Relaxed structures from a DFT study of C on S's site next to interstitial H in WS2 (P63/mmc); 2H polytype, at the measured lattice

They can include metastable forms, forms that only their symmetry keeps from distorting, and reference structures, such as a clean host or a free molecule. Many lattices were held, and may come from another functional. Learned potentials proposed many of the starting structures, and made any amorphous part.

A supercell with the defect (1 C, 1 H, 47 S and 24 W atoms, charge -1), relaxed in r2SCAN:
73
Lattice="-9.459 5.4612 0 -9.459 -5.4612 0 3.153 0 12.323" pbc="T T T"
S -7.877 -4.558 1.508
S -12.61 -1.826 1.509
S -9.455 -1.827 1.508
S -6.301 -1.828 1.508
S -3.148 -1.828 1.508
S -14.184 0.901 1.509
S -11.031 0.903 1.508
S -7.877 0.904 1.508
S -4.725 0.903 1.508
S -1.572 0.904 1.508
S -9.453 3.635 1.508
S -6.299 3.635 1.509
W -9.453 -3.648 3.073
W -6.3 -3.648 3.073
W -14.183 -0.917 3.078
W -11.03 -0.917 3.074
W -7.876 -0.917 3.073
W -4.724 -0.918 3.073
W -1.571 -0.917 3.073
W -12.607 1.813 3.073
W -9.453 1.814 3.073
W -6.3 1.813 3.073
W -3.148 1.813 3.073
W -7.876 4.544 3.073
S -7.878 -4.557 4.639
S -12.607 -1.828 4.64
S -9.453 -1.827 4.637
S -6.301 -1.827 4.639
S -3.148 -1.826 4.639
S -14.184 0.906 4.64
S -11.03 0.906 4.638
S -7.877 0.904 4.638
S -4.725 0.903 4.639
S -1.571 0.904 4.638
S -9.454 3.635 4.638
S -6.302 3.634 4.641
S -11.035 -0.906 7.59
S -9.46 -3.646 7.676
S -6.314 -3.631 7.689
S -14.198 -0.896 7.676
S -7.873 -0.896 7.676
S -4.73 -0.904 7.696
S -1.577 -0.916 7.69
S -12.623 1.829 7.676
S -9.449 1.829 7.676
S -6.298 1.831 7.689
S -3.152 1.815 7.676
S -7.883 4.557 7.696
W -12.572 -1.79 9.211
W -9.501 -1.79 9.211
W -14.192 0.919 9.244
W -11.037 0.867 9.21
W -7.881 0.919 9.244
W -1.578 0.914 9.242
W -7.89 -4.538 9.253
W -6.315 -1.81 9.253
W -3.153 -1.824 9.252
W -4.723 0.923 9.253
W -9.462 3.637 9.252
W -6.299 3.651 9.252
C -11.035 -0.905 10.362
S -9.483 -3.591 10.8
S -6.309 -3.633 10.814
S -14.139 -0.906 10.801
S -7.932 -0.905 10.801
S -4.729 -0.904 10.817
S -1.577 -0.907 10.812
S -12.585 1.783 10.8
S -9.486 1.782 10.8
S -6.303 1.829 10.813
S -3.128 1.871 10.8
S -7.883 4.557 10.817
H -11.035 -0.903 11.451

A supercell with the defect (1 C, 1 H, 47 S and 24 W atoms, charge -1), relaxed in HSE06:
73
Lattice="-9.459 5.4612 0 -9.459 -5.4612 0 3.153 0 12.323" pbc="T T T"
S -7.876 -4.558 1.52
S -12.608 -1.826 1.522
S -9.454 -1.826 1.521
S -6.3 -1.828 1.521
S -3.147 -1.827 1.521
S -14.183 0.901 1.522
S -11.03 0.903 1.521
S -7.876 0.904 1.521
S -4.724 0.904 1.521
S -1.571 0.904 1.521
S -9.453 3.635 1.521
S -6.298 3.635 1.522
W -9.452 -3.648 3.073
W -6.3 -3.648 3.074
W -14.182 -0.917 3.079
W -11.029 -0.917 3.075
W -7.876 -0.917 3.073
W -4.723 -0.917 3.074
W -1.57 -0.917 3.074
W -12.606 1.813 3.074
W -9.452 1.814 3.073
W -6.299 1.814 3.074
W -3.147 1.813 3.074
W -7.876 4.544 3.074
S -7.877 -4.557 4.627
S -12.606 -1.828 4.628
S -9.452 -1.827 4.626
S -6.3 -1.826 4.627
S -3.147 -1.826 4.627
S -14.183 0.906 4.629
S -11.029 0.906 4.627
S -7.877 0.904 4.627
S -4.724 0.904 4.627
S -1.571 0.904 4.627
S -9.453 3.635 4.627
S -6.301 3.634 4.629
S -11.036 -0.906 7.603
S -9.462 -3.646 7.688
S -6.314 -3.631 7.701
S -14.198 -0.896 7.688
S -7.875 -0.896 7.688
S -4.73 -0.904 7.707
S -1.577 -0.915 7.701
S -12.624 1.828 7.688
S -9.45 1.828 7.688
S -6.299 1.83 7.701
S -3.152 1.815 7.688
S -7.884 4.557 7.707
W -12.572 -1.79 9.21
W -9.502 -1.79 9.21
W -14.193 0.918 9.244
W -11.037 0.866 9.209
W -7.881 0.918 9.243
W -1.578 0.913 9.242
W -7.89 -4.538 9.252
W -6.315 -1.811 9.252
W -3.153 -1.824 9.251
W -4.725 0.923 9.252
W -9.463 3.637 9.251
W -6.3 3.65 9.252
C -11.036 -0.905 10.354
S -9.484 -3.592 10.788
S -6.309 -3.633 10.801
S -14.141 -0.906 10.788
S -7.931 -0.906 10.788
S -4.729 -0.905 10.804
S -1.577 -0.907 10.799
S -12.587 1.784 10.788
S -9.486 1.783 10.787
S -6.304 1.828 10.801
S -3.13 1.869 10.788
S -7.884 4.556 10.804
H -11.036 -0.904 11.441

A supercell with the defect (1 C, 1 H, 47 S and 24 W atoms, charge -1), relaxed in PBEsol:
73
Lattice="-9.459 5.4612 0 -9.459 -5.4612 0 3.153 0 12.323" pbc="T T T"
S -7.875 -4.561 1.508
S -12.607 -1.829 1.511
S -9.453 -1.829 1.508
S -6.299 -1.831 1.508
S -3.146 -1.831 1.508
S -14.182 0.898 1.511
S -11.03 0.9 1.508
S -7.875 0.901 1.508
S -4.723 0.901 1.508
S -1.571 0.901 1.508
S -9.452 3.632 1.508
S -6.298 3.632 1.511
W -9.451 -3.651 3.074
W -6.299 -3.651 3.075
W -14.181 -0.92 3.08
W -11.028 -0.92 3.076
W -7.875 -0.92 3.074
W -4.722 -0.92 3.074
W -1.569 -0.92 3.074
W -12.605 1.81 3.075
W -9.451 1.81 3.074
W -6.298 1.81 3.075
W -3.146 1.81 3.075
W -7.875 4.541 3.075
S -7.876 -4.56 4.641
S -12.605 -1.831 4.642
S -9.451 -1.83 4.64
S -6.299 -1.829 4.64
S -3.146 -1.829 4.64
S -14.182 0.903 4.643
S -11.028 0.903 4.641
S -7.876 0.901 4.64
S -4.723 0.9 4.641
S -1.569 0.901 4.64
S -9.452 3.632 4.64
S -6.301 3.631 4.643
S -11.037 -0.903 7.59
S -9.462 -3.644 7.674
S -6.316 -3.628 7.687
S -14.199 -0.893 7.674
S -7.875 -0.893 7.674
S -4.731 -0.901 7.693
S -1.578 -0.914 7.688
S -12.625 1.831 7.674
S -9.45 1.831 7.674
S -6.299 1.834 7.687
S -3.153 1.818 7.674
S -7.884 4.56 7.693
W -12.575 -1.787 9.209
W -9.501 -1.787 9.209
W -3.155 -1.822 9.25
W -14.195 0.922 9.243
W -11.038 0.871 9.208
W -7.881 0.922 9.242
W -1.579 0.915 9.24
W -9.463 3.639 9.25
W -7.893 -4.535 9.251
W -6.317 -1.807 9.251
W -4.725 0.926 9.251
W -6.301 3.655 9.251
C -11.037 -0.902 10.362
S -9.485 -3.588 10.798
S -6.311 -3.629 10.813
S -14.142 -0.903 10.799
S -7.932 -0.902 10.799
S -4.73 -0.902 10.816
S -1.578 -0.905 10.81
S -12.587 1.786 10.798
S -9.487 1.786 10.798
S -6.304 1.832 10.813
S -3.13 1.873 10.798
S -7.885 4.559 10.816
H -11.038 -0.9 11.464

A supercell with the defect (1 C, 1 H, 47 S and 24 W atoms, charge -1), relaxed in RPBE:
73
Lattice="-9.459 5.4612 0 -9.459 -5.4612 0 3.153 0 12.323" pbc="T T T"
S -7.876 -4.561 1.491
S -12.608 -1.829 1.492
S -9.454 -1.83 1.491
S -6.3 -1.831 1.491
S -3.147 -1.831 1.491
S -14.183 0.898 1.492
S -11.03 0.9 1.491
S -7.876 0.901 1.491
S -4.724 0.9 1.491
S -1.571 0.9 1.491
S -9.453 3.632 1.491
S -6.298 3.632 1.492
W -9.452 -3.652 3.073
W -6.299 -3.652 3.073
W -14.182 -0.921 3.078
W -11.029 -0.92 3.074
W -7.876 -0.921 3.073
W -4.723 -0.921 3.073
W -1.57 -0.921 3.073
W -12.606 1.81 3.073
W -9.452 1.81 3.073
W -6.299 1.81 3.073
W -3.147 1.81 3.073
W -7.875 4.541 3.074
S -7.877 -4.56 4.656
S -12.606 -1.831 4.656
S -9.452 -1.83 4.654
S -6.3 -1.83 4.656
S -3.147 -1.83 4.656
S -14.183 0.902 4.657
S -11.029 0.902 4.655
S -7.876 0.901 4.655
S -4.724 0.9 4.656
S -1.571 0.901 4.655
S -9.453 3.632 4.656
S -6.301 3.631 4.657
S -11.036 -0.903 7.577
S -9.461 -3.644 7.658
S -6.315 -3.627 7.672
S -14.199 -0.893 7.658
S -7.873 -0.893 7.658
S -4.73 -0.901 7.678
S -1.578 -0.913 7.672
S -12.624 1.832 7.659
S -9.449 1.832 7.659
S -6.298 1.834 7.672
S -3.153 1.817 7.659
S -7.884 4.56 7.678
W -12.575 -1.788 9.211
W -9.499 -1.788 9.211
W -14.194 0.922 9.244
W -11.037 0.873 9.211
W -7.88 0.923 9.243
W -1.578 0.916 9.241
W -7.892 -4.535 9.253
W -6.316 -1.806 9.252
W -3.154 -1.821 9.251
W -4.724 0.926 9.253
W -9.462 3.64 9.251
W -6.3 3.655 9.252
C -11.036 -0.902 10.376
S -9.484 -3.588 10.816
S -6.31 -3.629 10.83
S -14.141 -0.902 10.817
S -7.932 -0.902 10.817
S -4.729 -0.901 10.834
S -1.577 -0.905 10.828
S -12.587 1.787 10.816
S -9.486 1.786 10.816
S -6.304 1.832 10.83
S -3.129 1.873 10.816
S -7.884 4.56 10.834
H -11.036 -0.899 11.468
